Relaxed structures: GaAs0.6875P0.3125/Zn0.4375Cd0.5625S on Ge(110)

Each layer is strained to the substrate's lattice, and an alloy is one quasirandom cell.

A superlattice of the two layers (As22Cd18Ga32P10S32Zn14), relaxed in r2SCAN:
128
Lattice="7.9903 0 0 0 11.3 0 0 0 31.6489" pbc="T T T"
Ga 4.014 0.008 1.032
As 5.992 4.422 1.047
As 1.997 9.931 0.956
Ga 7.974 0.01 1.067
As 2 4.375 1.051
Ga 0.021 5.772 1.064
Ga 3.976 5.777 1.102
P 5.994 10.031 1.104
As 3.997 1.528 2.949
As 0.001 1.529 2.991
Ga 2.002 2.951 3.013
Ga 5.991 2.963 2.993
As 4.001 7.269 3.033
As 7.987 7.268 2.989
Ga 1.997 8.675 3.042
Ga 5.997 8.704 3.049
Ga 3.999 0.073 4.933
Ga 7.985 5.79 4.937
Ga 7.989 0.095 5
As 2 4.38 4.99
As 5.994 4.373 4.978
Ga 4.006 5.816 5.009
P 2 10.047 4.971
P 5.993 10.047 5.002
As 4.003 1.528 6.897
P 7.985 1.52 6.906
Ga 1.951 2.898 6.935
Ga 6.043 2.905 6.919
P 4.006 7.249 6.896
As 7.986 7.247 6.892
Ga 2.045 8.614 6.87
Ga 5.953 8.648 6.926
Ga 7.948 0.12 8.82
Ga 3.996 5.834 8.799
Ga 4.043 0.092 8.866
As 2.002 4.385 8.877
As 5.993 4.388 8.864
Ga 0.004 5.805 8.862
As 1.999 10.032 8.867
P 5.997 10.031 8.869
As 4.007 1.522 10.84
As 7.984 1.534 10.823
As 4.005 7.237 10.806
As 7.985 7.237 10.838
Ga 5.999 8.686 10.838
Ga 2.009 2.946 10.857
Ga 5.988 2.962 10.85
Ga 1.996 8.65 10.888
Ga 0.001 0.097 12.812
Ga 4 0.078 12.814
As 5.993 4.375 12.836
Ga 4.001 5.828 12.806
Ga 7.989 5.794 12.803
P 6.002 10.046 12.796
P 1.994 10.052 12.813
As 2.002 4.373 12.852
P 3.996 7.289 14.646
Ga 1.943 2.803 14.743
Ga 6.054 2.809 14.715
Ga 2.019 8.58 14.667
Ga 5.981 8.579 14.662
P 0.002 1.434 14.757
As 4 1.457 14.821
As 0.01 7.185 14.786
Cd 3.965 5.64 16.531
S 6.105 4.211 16.6
Zn 0.026 5.621 16.643
Zn 0.023 11.247 16.579
S 1.889 4.117 16.712
S 1.992 9.841 16.688
S 5.998 9.878 16.663
Zn 3.971 11.201 16.678
S 0.111 1.241 18.536
S 0 7.05 18.518
Zn 6.015 8.37 18.502
S 3.864 1.264 18.583
Zn 1.971 2.648 18.561
Cd 5.992 2.634 18.586
S 3.994 7.151 18.574
Zn 1.974 8.36 18.567
S 1.991 3.977 20.482
S 6 9.62 20.463
S 5.985 4.116 20.623
Cd 0.04 5.602 20.603
Cd 3.942 5.6 20.565
S 1.97 9.487 20.634
Cd 0.039 11.092 20.592
Cd 3.939 11.064 20.622
S 3.878 7.027 22.645
S -0.001 1.089 22.748
Cd 6.008 2.648 22.673
Cd 1.98 2.659 22.652
Zn 1.975 8.354 22.696
Cd 6.02 8.373 22.674
S 3.992 1.122 22.756
S 0.123 6.934 22.76
S 6.112 4.256 24.616
S 1.996 9.737 24.623
S 1.873 4.12 24.722
Zn 0.036 5.585 24.667
Cd 3.952 5.555 24.686
S 5.991 9.86 24.742
Zn 0.036 11.077 24.672
Zn 3.956 11.087 24.666
S 0.124 1.21 26.519
S 3.864 1.253 26.49
Zn 1.97 2.643 26.53
Cd 6.007 2.618 26.541
S 0.003 7.063 26.484
Zn 1.977 8.364 26.545
Zn 6.016 8.37 26.549
S 3.996 7.156 26.628
S 1.998 3.979 28.439
S 6.004 9.609 28.508
Cd 3.949 11.063 28.549
S 5.989 4.115 28.567
Cd 0.042 5.586 28.556
Cd 3.949 5.59 28.622
S 1.985 9.48 28.612
Cd 0.044 11.082 28.609
S 4.009 1.187 30.663
S 7.981 1.209 30.708
Cd 2.008 2.778 30.678
Cd 5.986 2.792 30.714
S 0.099 6.983 30.706
Zn 1.99 8.396 30.713
S 3.895 6.999 30.753
Cd 5.999 8.478 30.786
